Relaxed structures: P63/mmc Mg(0001) on P63/m Si3N4(11-20)

13 cells of Mg(0001) on 3 of Si3N4(11-20), with [5-4-10] along [0001]; the film is strained by +4.9% and −1.7% in the plane and −0.8% along its normal. The learned potential PET-MAD placed the film on the substrate, for up to three pairs of terminations. DFT then relaxed up to 6 Å on each side of the interface, with the rest of the substrate held and the rest of the film rigid, and the same atoms of each slab alone.

The interface (Mg65N120Si90), relaxed in r2SCAN+rVV10:
275
Lattice="-8.7082 0 0 -2.9027 -13.1585 0 0 0 44.8" pbc="T T F"
N -9.436 -4.468 6.76
N -6.533 -4.468 6.76
N -3.63 -4.468 6.76
Si -7.984 -4.862 7.339
Si -5.081 -4.862 7.339
Si -2.179 -4.862 7.339
N -7.984 -6.797 7.624
N -5.081 -6.797 7.624
N -2.178 -6.797 7.624
Si -9.435 -7.538 8.04
Si -6.532 -7.538 8.04
Si -3.63 -7.538 8.04
N -10.887 -10.964 8.063
N -7.984 -10.964 8.063
N -5.082 -10.964 8.063
Si -9.435 -10.64 8.736
Si -6.533 -10.64 8.736
Si -3.63 -10.64 8.736
N -9.436 -8.802 9.099
N -6.533 -8.802 9.099
N -3.631 -8.802 9.099
N -7.983 -4.515 9.182
N -5.081 -4.515 9.182
N -2.178 -4.515 9.182
Si -7.981 -3.107 10.035
Si -5.078 -3.107 10.035
Si -2.176 -3.107 10.035
N -6.53 -2.224 10.235
N -3.627 -2.224 10.235
N -0.725 -2.224 10.235
N -9.435 -11.152 10.492
N -6.532 -11.152 10.492
N -3.63 -11.152 10.492
Si -7.981 -5.599 10.477
Si -5.078 -5.599 10.477
Si -2.176 -5.599 10.477
N -9.432 -6.504 10.603
N -6.53 -6.504 10.603
N -3.627 -6.504 10.603
Si -9.434 -8.278 10.704
Si -6.531 -8.278 10.704
Si -3.629 -8.278 10.704
Si -10.886 -11.575 11.288
Si -7.984 -11.575 11.288
Si -5.081 -11.575 11.288
N -7.983 -8.617 11.549
N -5.08 -8.617 11.549
N -2.178 -8.617 11.549
N -7.984 -0.177 11.514
N -5.081 -0.177 11.514
N -2.178 -0.177 11.514
Si -6.532 -1.072 11.582
Si -3.629 -1.072 11.582
Si -0.727 -1.072 11.582
N -7.981 -4.289 11.767
N -5.079 -4.289 11.767
N -2.176 -4.289 11.767
Si -9.433 -3.874 12.727
Si -6.53 -3.874 12.727
Si -3.627 -3.874 12.727
N -10.885 -10.965 12.921
N -7.982 -10.965 12.921
N -5.08 -10.965 12.921
N -6.531 -2.193 12.921
N -3.628 -2.193 12.921
N -0.726 -2.193 12.921
Si -7.982 -9.251 13.136
Si -5.08 -9.251 13.136
Si -2.177 -9.251 13.136
N -9.434 -8.752 13.943
N -6.531 -8.752 13.943
N -3.628 -8.752 13.943
N -9.434 -12.958 14.327
N -6.531 -12.958 14.327
N -3.628 -12.958 14.327
Si -10.885 -12.009 14.298
Si -7.982 -12.009 14.298
Si -5.08 -12.009 14.298
N -9.434 -4.608 14.291
N -6.531 -4.608 14.291
N -3.628 -4.608 14.291
Si -6.531 -1.522 14.513
Si -3.628 -1.522 14.513
Si -0.726 -1.522 14.513
Si -7.982 -5.057 15.127
Si -5.08 -5.057 15.127
Si -2.177 -5.057 15.127
Si -9.434 -7.729 15.342
Si -6.531 -7.729 15.342
Si -3.628 -7.729 15.342
N -7.983 -6.78 15.314
N -5.08 -6.78 15.314
N -2.177 -6.78 15.314
N -7.982 -1.972 15.349
N -5.08 -1.972 15.349
N -2.177 -1.972 15.349
N -10.885 -10.986 15.697
N -7.982 -10.986 15.697
N -5.08 -10.986 15.697
Si -9.434 -10.487 16.504
Si -6.531 -10.487 16.504
Si -3.628 -10.487 16.504
N -9.434 -8.772 16.72
N -6.531 -8.772 16.72
N -3.628 -8.772 16.72
N -7.982 -4.386 16.72
N -5.08 -4.386 16.72
N -2.177 -4.386 16.72
Si -7.983 -2.672 16.935
Si -5.08 -2.672 16.935
Si -2.177 -2.672 16.935
N -6.531 -2.172 17.742
N -3.628 -2.172 17.742
N -0.726 -2.172 17.742
N -9.434 -11.187 18.09
N -6.531 -11.187 18.09
N -3.628 -11.187 18.09
N -9.434 -6.378 18.126
N -6.531 -6.378 18.126
N -3.628 -6.378 18.126
Si -7.982 -5.43 18.097
Si -5.08 -5.43 18.097
Si -2.177 -5.43 18.097
Si -9.434 -8.101 18.312
Si -6.531 -8.101 18.312
Si -3.628 -8.101 18.312
Si -10.885 -11.636 18.926
Si -7.982 -11.636 18.926
Si -5.08 -11.636 18.926
N -7.983 -8.551 19.148
N -5.08 -8.551 19.148
N -2.177 -8.551 19.148
Si -6.531 -1.149 19.141
Si -3.628 -1.149 19.141
Si -0.726 -1.149 19.141
N -7.982 -0.201 19.112
N -5.08 -0.201 19.112
N -2.177 -0.201 19.112
N -7.982 -4.407 19.496
N -5.08 -4.407 19.496
N -2.177 -4.407 19.496
Si -9.434 -3.907 20.303
Si -6.531 -3.907 20.303
Si -3.628 -3.907 20.303
N -10.887 -10.97 20.524
N -7.988 -10.967 20.513
N -5.083 -10.967 20.509
N -6.53 -2.196 20.515
N -3.63 -2.196 20.516
N -0.734 -2.195 20.517
Si -7.985 -9.258 20.729
Si -5.081 -9.26 20.726
Si -2.177 -9.258 20.728
N -9.435 -8.749 21.521
N -6.532 -8.739 21.503
N -3.629 -8.74 21.5
N -9.44 -12.963 21.907
N -6.54 -12.964 21.883
N -3.642 -12.961 21.891
Si -10.898 -12.018 21.91
Si -7.986 -12.013 21.893
Si -5.092 -12.01 21.892
N -9.432 -4.591 21.894
N -6.534 -4.598 21.889
N -3.628 -4.598 21.889
Si -6.538 -1.523 22.115
Si -3.631 -1.518 22.117
Si -0.744 -1.517 22.12
Si -7.984 -5.041 22.742
Si -5.082 -5.042 22.726
Si -2.175 -5.037 22.738
Si -9.439 -7.736 22.923
Si -6.536 -7.719 22.895
Si -3.626 -7.723 22.893
N -7.989 -6.769 22.902
N -5.08 -6.766 22.897
N -2.175 -6.766 22.898
N -7.995 -1.95 22.951
N -5.08 -1.943 22.967
N -2.193 -1.942 22.982
N -7.988 -11.038 23.316
N -5.1 -11.021 23.298
N -10.898 -11.092 23.375
Si -9.432 -10.561 24.208
Si -6.543 -10.519 24.191
Si -3.657 -10.544 24.21
N -6.557 -8.759 24.245
N -3.616 -8.789 24.224
N -9.463 -8.808 24.272
N -7.961 -4.358 24.331
N -5.084 -4.361 24.315
N -2.177 -4.351 24.322
Si -8.018 -2.62 24.567
Si -5.083 -2.625 24.575
Si -2.173 -2.608 24.612
N -6.552 -2.06 25.347
N -0.724 -2.127 25.413
N -3.648 -2.2 25.481
N -9.411 -6.383 25.731
Si -2.144 -5.352 25.726
Si -5.013 -5.35 25.725
Mg -9.638 -13.091 25.821
Si -3.637 -8.18 25.809
Si -9.459 -8.126 25.84
Si -6.539 -8.133 25.838
N -3.592 -6.415 25.802
Si -7.964 -5.343 25.757
N -6.489 -6.363 25.866
Mg -4.994 -11.009 26.516
N -5.089 -8.703 26.597
N -8.001 -8.616 26.661
N -2.197 -8.535 26.729
Mg -7.936 -10.752 26.839
Mg -3.791 -0.566 26.841
Mg -0.761 -1.028 27.194
Mg -3.565 -3.521 27.382
Mg -6.662 -2.609 27.374
Mg -10.927 -10.467 27.557
Mg -9.258 -4.327 27.906
Mg -2.742 -6.909 28.096
Mg -6.175 -5.499 28.065
Mg -8.39 -7.803 28.486
Mg -5.361 -8.638 28.556
Mg -8.986 -13.124 28.955
Mg -6.323 -11.352 29.948
Mg -2.777 -1.292 29.894
Mg -3.234 -12.384 30.116
Mg -8.348 -2.255 30.154
Mg -9.36 -10.345 30.323
Mg -5.264 -3.23 30.252
Mg -2.188 -4.346 30.427
Mg -4.544 -6.383 30.485
Mg -7.747 -5.353 30.508
Mg -3.664 -9.413 30.598
Mg -10.133 -7.332 30.681
Mg -6.963 -8.383 30.809
Mg -10.093 -12.163 32.99
Mg -4.511 -11.151 32.99
Mg -7.637 -10.139 32.99
Mg -2.055 -9.127 32.99
Mg -5.181 -8.114 32.99
Mg -8.307 -7.102 32.99
Mg -2.725 -6.09 32.99
Mg -5.851 -5.078 32.99
Mg -8.977 -4.066 32.99
Mg -3.395 -3.054 32.99
Mg -6.521 -2.041 32.99
Mg -0.938 -1.029 32.99
Mg -4.064 -0.017 32.99
Mg -3.193 -12.425 35.565
Mg -6.319 -11.412 35.565
Mg -9.445 -10.4 35.565
Mg -3.863 -9.388 35.565
Mg -6.989 -8.376 35.565
Mg -10.115 -7.364 35.565
Mg -4.532 -6.351 35.565
Mg -7.658 -5.339 35.565
Mg -2.076 -4.327 35.565
Mg -5.202 -3.315 35.565
Mg -8.328 -2.303 35.565
Mg -2.746 -1.29 35.565
Mg -5.872 -0.278 35.565
Mg -10.094 -12.166 38.156
Mg -4.512 -11.154 38.156
Mg -7.638 -10.142 38.156
Mg -2.055 -9.13 38.156
Mg -5.182 -8.117 38.156
Mg -8.308 -7.105 38.156
Mg -2.725 -6.093 38.156
Mg -5.851 -5.081 38.156
Mg -8.977 -4.069 38.156
Mg -3.395 -3.056 38.156
Mg -6.521 -2.044 38.156
Mg -0.939 -1.032 38.156
Mg -4.065 -0.02 38.156

The strained slab of P63/mmc Mg(0001) alone (Mg65), relaxed in r2SCAN+rVV10:
65
Lattice="-8.7082 0 0 -2.9027 -13.1585 0 0 0 24" pbc="T T F"
Mg -10.216 -12.169 6.839
Mg -4.633 -11.156 6.838
Mg -7.76 -10.145 6.837
Mg -2.177 -9.132 6.838
Mg -5.304 -8.121 6.839
Mg -8.427 -7.107 6.839
Mg -2.848 -6.096 6.838
Mg -5.972 -5.082 6.836
Mg -9.098 -4.071 6.841
Mg -3.515 -3.058 6.835
Mg -6.644 -2.046 6.839
Mg -1.061 -1.035 6.84
Mg -4.186 -0.023 6.842
Mg -3.309 -12.411 9.429
Mg -6.434 -11.398 9.429
Mg -9.562 -10.386 9.43
Mg -3.978 -9.373 9.43
Mg -7.106 -8.364 9.43
Mg -10.23 -7.35 9.429
Mg -4.652 -6.337 9.43
Mg -7.769 -5.325 9.43
Mg -2.193 -4.315 9.429
Mg -5.315 -3.301 9.428
Mg -8.445 -2.289 9.431
Mg -2.862 -1.277 9.429
Mg -5.988 -0.263 9.431
Mg -10.218 -12.166 11.999
Mg -4.636 -11.154 11.999
Mg -7.762 -10.142 11.999
Mg -2.18 -9.13 11.999
Mg -5.306 -8.117 11.999
Mg -8.432 -7.105 11.999
Mg -2.85 -6.093 11.999
Mg -5.976 -5.081 11.999
Mg -9.102 -4.069 11.999
Mg -3.519 -3.057 11.999
Mg -6.645 -2.044 11.999
Mg -1.063 -1.032 11.999
Mg -4.189 -0.02 11.999
Mg -3.318 -12.428 14.573
Mg -6.444 -11.415 14.573
Mg -9.57 -10.403 14.573
Mg -3.987 -9.391 14.573
Mg -7.114 -8.379 14.573
Mg -10.24 -7.367 14.573
Mg -4.657 -6.354 14.573
Mg -7.783 -5.342 14.573
Mg -2.201 -4.33 14.573
Mg -5.327 -3.318 14.573
Mg -8.453 -2.306 14.573
Mg -2.871 -1.293 14.573
Mg -5.997 -0.281 14.573
Mg -10.219 -12.169 17.165
Mg -4.637 -11.157 17.165
Mg -7.763 -10.145 17.165
Mg -2.18 -9.133 17.165
Mg -5.307 -8.12 17.165
Mg -8.432 -7.108 17.165
Mg -2.85 -6.096 17.165
Mg -5.976 -5.084 17.165
Mg -9.102 -4.072 17.165
Mg -3.52 -3.059 17.165
Mg -6.646 -2.047 17.165
Mg -1.064 -1.035 17.165
Mg -4.19 -0.023 17.165
